Relaxed surfaces of Cu6ZnSi (Fm-3m)

Miller indices refer to the conventional cell with roughly a = 7.2 Å. A slab's termination, or an adsorbate's site, needn't be the most stable one. Unless it was free, the lattice is the bulk crystal's, which may come from another functional.

A (111) slab (18 Cu, 3 Si and 3 Zn atoms), relaxed in r2SCAN with the first 8 atoms held:
24
Lattice="5.0996 0 0 -2.5498 4.4164 0 0 0 24.5495" pbc="T T F"
Cu 1.275 0.736 11.234
Cu 3.825 0.736 11.234
Zn 0 2.944 11.234
Cu 2.55 2.944 11.234
Si 0 0 13.316
Cu 2.55 0 13.316
Cu -1.275 2.208 13.316
Cu 1.275 2.208 13.316
Zn 0 0 6.823
Cu 2.55 0.007 7.134
Cu 1.281 2.205 7.134
Cu 3.819 2.205 7.134
Cu 0 1.458 9.158
Si 2.55 1.472 9.16
Cu -1.287 3.687 9.158
Cu 1.287 3.687 9.158
Cu 0 1.473 15.384
Zn 2.55 1.472 15.434
Cu -1.274 3.68 15.384
Cu 1.274 3.68 15.384
Cu 1.271 0.734 17.491
Cu 3.828 0.734 17.491
Si 0 2.944 17.474
Cu 2.55 2.948 17.491

A (331) slab (42 Cu, 7 Si and 7 Zn atoms), relaxed in r2SCAN with the first 24 atoms held:
56
Lattice="5.0996 0 0 2.5498 11.1143 0 0 0 26.5489" pbc="T T F"
Si 2.55 1.755 11.206
Cu 5.1 1.755 11.206
Cu 3.825 7.312 11.206
Cu 6.374 7.312 11.206
Cu 1.275 3.802 12.034
Cu 3.825 3.802 12.034
Cu 2.55 9.359 12.034
Zn 5.1 9.359 12.034
Cu 1.275 0.292 12.861
Cu 3.825 0.292 12.861
Cu 2.55 5.85 12.861
Si 5.1 5.85 12.861
Cu 2.55 2.34 13.688
Zn 5.1 2.34 13.688
Cu 3.825 7.897 13.688
Cu 6.374 7.897 13.688
Cu 1.275 4.387 14.515
Cu 3.825 4.387 14.515
Si 2.55 9.944 14.515
Cu 5.1 9.944 14.515
Cu 1.275 0.877 15.343
Cu 3.825 0.877 15.343
Zn 2.55 6.435 15.343
Cu 5.1 6.435 15.343
Cu 1.255 2.816 7.289
Cu 3.844 2.816 7.289
Cu 2.55 4.819 7.901
Si 5.1 4.835 7.93
Zn 5.1 1.046 8.547
Cu 3.834 6.809 8.707
Cu 6.365 6.809 8.707
Cu 2.55 1.227 8.751
Cu 5.1 8.818 9.523
Cu 1.269 3.246 9.64
Cu 3.83 3.246 9.64
Si 2.55 8.754 9.566
Zn 2.55 5.311 10.346
Cu 3.813 10.813 10.289
Cu 6.386 10.813 10.289
Cu 5.1 5.279 10.402
Si 2.55 2.922 16.164
Cu 5.1 2.913 16.161
Cu 3.837 8.538 16.229
Cu 6.362 8.538 16.229
Cu 1.27 4.934 16.916
Cu 3.83 4.934 16.916
Cu 2.55 10.563 16.971
Zn 5.1 10.503 17.232
Cu 1.276 1.49 17.784
Cu 3.823 1.49 17.784
Cu 2.55 7.112 17.801
Si 5.1 7.051 17.768
Cu 2.55 3.503 18.601
Zn 5.1 3.381 18.877
Cu 3.841 5.552 19.224
Cu 6.358 5.552 19.224

A (110) slab (24 Cu, 4 Si and 4 Zn atoms), relaxed in r2SCAN:
32
Lattice="5.0996 0 0 0 7.2119 0 0 0 24.3392" pbc="T T F"
Cu 1.289 1.736 7.301
Cu 3.81 1.736 7.301
Zn 2.55 3.734 8.094
Cu 0 3.592 8.346
Cu 0 7.121 8.331
Si 2.55 7.183 8.389
Cu 1.293 5.387 9.533
Cu 3.807 5.387 9.533
Cu 1.274 1.839 9.712
Cu 3.826 1.839 9.712
Cu 2.55 0.016 10.894
Cu 2.55 3.646 10.885
Si 0 3.659 10.867
Zn 0 7.184 10.863
Cu 1.278 5.424 12.142
Cu 3.822 5.424 12.142
Cu 1.272 1.818 12.197
Cu 3.828 1.818 12.197
Cu 0 3.622 13.445
Cu 0 0.04 13.454
Si 2.55 0.053 13.472
Zn 2.55 3.578 13.476
Cu 1.276 5.445 14.628
Cu 3.823 5.445 14.628
Cu 1.257 1.781 14.806
Cu 3.842 1.781 14.806
Si 0 3.577 15.95
Cu 2.55 3.515 16.009
Cu 2.55 7.198 15.994
Zn 0 0.128 16.246
Cu 1.261 5.342 17.039
Cu 3.839 5.342 17.039

A (211) slab (42 Cu, 7 Si and 7 Zn atoms), relaxed in r2SCAN with the first 20 atoms held:
56
Lattice="5.0996 0 0 0 12.4914 0 0 0 24.4449" pbc="T T F"
Cu 1.275 2.082 10.75
Cu 3.825 2.082 10.75
Cu 1.275 8.328 10.75
Cu 3.825 8.328 10.75
Cu 0 0 11.486
Zn 2.55 0 11.486
Cu 0 6.246 11.486
Si 2.55 6.246 11.486
Cu 1.275 4.164 12.222
Cu 3.825 4.164 12.222
Cu 1.275 10.409 12.222
Cu 3.825 10.409 12.222
Si 0 2.082 12.958
Cu 2.55 2.082 12.958
Zn 0 8.328 12.958
Cu 2.55 8.328 12.958
Cu 1.275 0 13.695
Cu 3.825 0 13.695
Cu 1.275 6.246 13.695
Cu 3.825 6.246 13.695
Zn 0 12.32 7.011
Cu 2.55 12.479 7.26
Cu 1.289 10.381 7.877
Cu 3.811 10.381 7.877
Cu 1.291 4.066 7.957
Cu 3.808 4.066 7.957
Zn 2.55 8.238 8.29
Cu 0 2 8.424
Si 2.55 2.093 8.52
Cu 0 8.351 8.585
Cu 1.281 6.269 9.223
Cu 3.819 6.269 9.223
Cu 1.257 0.007 9.317
Cu 3.842 0.007 9.317
Zn 0 4.184 10.008
Si 0 10.405 10.01
Cu 2.55 10.398 10.047
Cu 2.55 4.227 10.087
Cu 0 4.184 14.412
Cu 0 10.422 14.361
Si 2.55 10.393 14.396
Zn 2.55 4.186 14.501
Cu 1.257 2.078 15.088
Cu 3.843 2.078 15.088
Cu 1.26 8.375 15.221
Cu 3.84 8.375 15.221
Si 0 6.368 15.875
Cu 2.55 6.392 15.883
Cu 2.55 0.227 16.137
Zn 0 0.097 16.158
Cu 1.305 10.563 16.417
Cu 3.794 10.563 16.417
Cu 1.252 4.449 16.655
Cu 3.848 4.449 16.655
Si 2.55 2.519 17.134
Cu 0 2.397 17.184
